Relaxed surfaces of Ca18HfSn11O42 (P1)

Miller indices refer to the conventional cell with roughly a = 10.2 Å, b = 16.7 Å, c = 5.7 Å, alpha = 90.0°, beta = 90.0°, gamma = 105.8°. A slab's termination, or an adsorbate's site, needn't be the most stable one. Unless it was free, the lattice is the bulk crystal's, which may come from another functional.

A (100) slab (36 Ca, 2 Hf, 84 O and 22 Sn atoms), relaxed in r2SCAN with the first 60 atoms held:
144
Lattice="5.7223 0 0 -0.003 16.6958 0 0 0 32.7583" pbc="T T F"
O 1.699 0.293 13.029
O 4.564 5.279 12.999
O 1.703 5.862 12.998
O 4.564 10.836 12.998
O 1.707 11.425 13
O 4.566 16.42 13.016
Sn 5.711 1.41 13.427
Sn 2.846 4.174 13.43
Sn 5.708 6.966 13.428
Sn 2.847 9.732 13.425
Sn 5.702 12.52 13.441
Hf 2.842 15.3 13.449
O 4.003 2.5 13.839
O 1.142 3.084 13.841
O 4.004 8.059 13.834
O 1.144 8.639 13.835
O 4.01 13.625 13.832
O 1.141 14.188 13.837
Ca 2.521 1.366 15.241
Ca 5.383 4.229 15.228
Ca 2.523 6.916 15.227
Ca 5.384 9.775 15.23
Ca 2.527 12.452 15.227
Ca 5.402 15.369 15.241
O 0.195 0.907 15.401
O 3.055 4.681 15.398
O 0.194 6.465 15.396
O 3.058 10.229 15.396
O 0.203 12.004 15.404
O 3.069 15.831 15.411
O 3.064 13.023 17.348
O 3.062 1.914 17.359
O 0.2 3.687 17.355
O 3.061 7.461 17.354
O 0.202 9.239 17.356
O 0.207 14.799 17.352
Ca 5.384 1.452 17.527
Ca 2.525 4.143 17.529
Ca 5.388 7.006 17.527
Ca 2.529 9.694 17.528
Ca 5.393 12.568 17.524
Ca 2.535 15.26 17.532
O 1.149 0.292 18.894
O 4.013 5.288 18.911
O 1.153 5.861 18.912
O 4.016 10.849 18.908
O 1.155 11.422 18.909
O 4.018 16.416 18.905
Sn 2.849 1.39 19.316
Sn 5.713 4.19 19.323
Sn 2.854 6.958 19.322
Sn 5.717 9.751 19.321
Sn 2.856 12.52 19.318
Sn 5.717 15.317 19.317
O 4.572 13.63 19.75
O 4.567 2.505 19.755
O 1.702 3.08 19.762
O 4.571 8.065 19.754
O 1.712 8.646 19.754
O 1.713 14.21 19.75
O 0.231 0.903 7.54
O 3.095 4.678 7.542
O 0.234 6.464 7.542
O 3.094 10.233 7.54
O 0.234 12.012 7.539
O 3.085 15.81 7.537
Ca 2.478 1.255 7.746
Ca 5.343 4.323 7.744
Ca 2.483 6.819 7.744
Ca 5.342 9.877 7.741
Ca 2.479 12.373 7.737
Ca 5.335 15.458 7.739
O 3.95 2.455 9.086
O 1.092 3.122 9.085
O 3.954 8.017 9.088
O 1.093 8.684 9.088
O 3.952 13.58 9.074
O 1.08 14.248 9.069
Sn 5.692 1.418 9.48
Sn 2.834 4.159 9.48
Sn 5.696 6.98 9.481
Sn 2.834 9.722 9.48
Sn 5.692 12.543 9.475
Sn 2.823 15.282 9.47
O 1.718 0.321 9.913
O 4.588 5.25 9.908
O 1.727 5.889 9.909
O 4.586 10.815 9.909
O 1.727 11.453 9.907
O 4.578 16.385 9.904
Ca 3.16 12.46 11.45
O 2.631 14.75 11.435
Ca 0.287 15.382 11.445
Ca 3.159 1.322 11.46
O 5.478 1.979 11.454
O 2.621 3.6 11.458
Ca 0.302 4.254 11.458
Ca 3.164 6.886 11.458
O 5.484 7.538 11.456
O 2.621 9.163 11.455
Ca 0.302 9.817 11.456
O 5.488 13.1 11.459
O 2.648 0.845 21.276
Ca 0.303 1.474 21.281
Ca 3.172 4.102 21.298
O 5.493 4.761 21.294
O 2.633 6.382 21.293
Ca 0.314 7.034 21.286
Ca 3.177 9.674 21.286
O 5.496 10.327 21.289
O 2.633 11.95 21.289
Ca 0.314 12.607 21.289
Ca 3.171 15.253 21.283
O 5.502 15.886 21.305
O 4.607 8.034 22.839
O 1.747 8.678 22.839
O 4.603 13.596 22.849
O 1.749 14.244 22.849
O 4.619 2.475 22.872
O 1.746 3.11 22.888
Hf 2.847 1.378 23.313
Sn 5.719 4.21 23.27
Sn 2.853 6.948 23.264
Sn 5.713 9.764 23.261
Sn 2.851 12.502 23.262
Sn 5.704 15.323 23.292
O 1.109 0.327 23.692
O 3.972 5.244 23.659
O 1.11 5.919 23.66
O 3.969 10.796 23.652
O 1.108 11.469 23.652
O 3.974 16.371 23.683
Ca 5.386 1.587 25.035
Ca 2.502 4.091 25.032
Ca 5.361 7.11 25.005
Ca 2.5 9.605 25.002
Ca 5.359 12.64 25.01
Ca 2.501 15.119 25.01
O 3.136 1.955 25.22
O 0.253 3.723 25.226
O 3.11 7.459 25.207
O 0.249 9.255 25.204
O 3.109 12.99 25.211
O 0.259 14.775 25.222

A (010) slab (18 Ca, 1 Hf, 42 O and 11 Sn atoms), relaxed in r2SCAN with the first 38 atoms held:
72
Lattice="5.7223 0 0 0.0128 10.2248 0 0 0 31.8281" pbc="T T F"
Ca 0.3 6.074 11.824
O 1.143 3.461 12.31
Sn 2.849 7.952 12.44
O 2.626 5.897 12.455
O 3.058 9.983 12.488
O 4.003 3.303 12.862
Ca 5.386 9.696 12.877
Ca 2.515 1.661 13.586
O 1.145 8.049 13.601
O 0.19 1.37 13.978
Sn 5.703 3.401 14.03
O 5.483 5.453 14.011
O 4.006 7.889 14.162
Ca 3.157 5.279 14.647
Sn 5.714 7.195 15.098
O 1.693 3.52 15.218
Ca 2.524 8.928 15.634
O 3.052 0.891 15.685
O 4.557 3.357 15.769
O 1.702 6.508 16.065
O 0.198 8.957 16.12
Ca 5.375 0.926 16.175
O 4.572 6.34 16.608
Sn 2.839 2.631 16.722
Ca 0.288 4.547 17.178
O 1.14 1.925 17.664
O 2.64 4.365 17.787
Hf 2.848 6.452 17.804
O 3.075 8.483 17.828
O 4.011 1.781 18.217
Ca 5.408 8.194 18.225
Ca 2.529 0.144 18.955
O 1.147 6.522 18.98
O 0.213 10.071 19.349
Sn 5.71 1.878 19.387
O 5.498 3.937 19.379
O 4.016 6.364 19.52
Ca 3.162 3.753 19.993
O 3.723 5.367 7.793
O 0.277 3.338 8.29
Ca 2.528 3.552 8.276
O 0.317 7.136 8.547
Sn 5.458 5.188 8.711
Ca 2.647 7.051 8.91
O 3.781 9.09 8.915
Sn 5.49 8.68 9.796
O 1.649 5.089 9.889
O 3.051 2.465 10.209
Ca 2.577 0.196 10.31
O 0.205 0.291 10.52
Ca 5.486 2.559 10.545
O 4.616 4.836 10.52
O 1.621 8.123 10.732
Sn 2.845 4.184 11.37
O 4.612 7.832 11.394
O 1.749 2.002 20.437
Sn 5.709 5.654 20.471
O 4.478 1.707 21.09
O 1.764 4.996 21.309
Ca 2.641 7.269 21.314
O 3.091 9.535 21.315
Ca 5.462 9.632 21.525
O 0.207 7.365 21.646
O 4.513 4.741 21.947
Sn 2.627 1.149 22.033
O 0.919 0.74 22.914
Ca 5.51 2.777 22.914
Sn 2.603 4.635 23.118
O 3.183 2.687 23.284
Ca 5.396 6.272 23.57
O 3.143 6.484 23.553
O 0.869 4.455 24.036
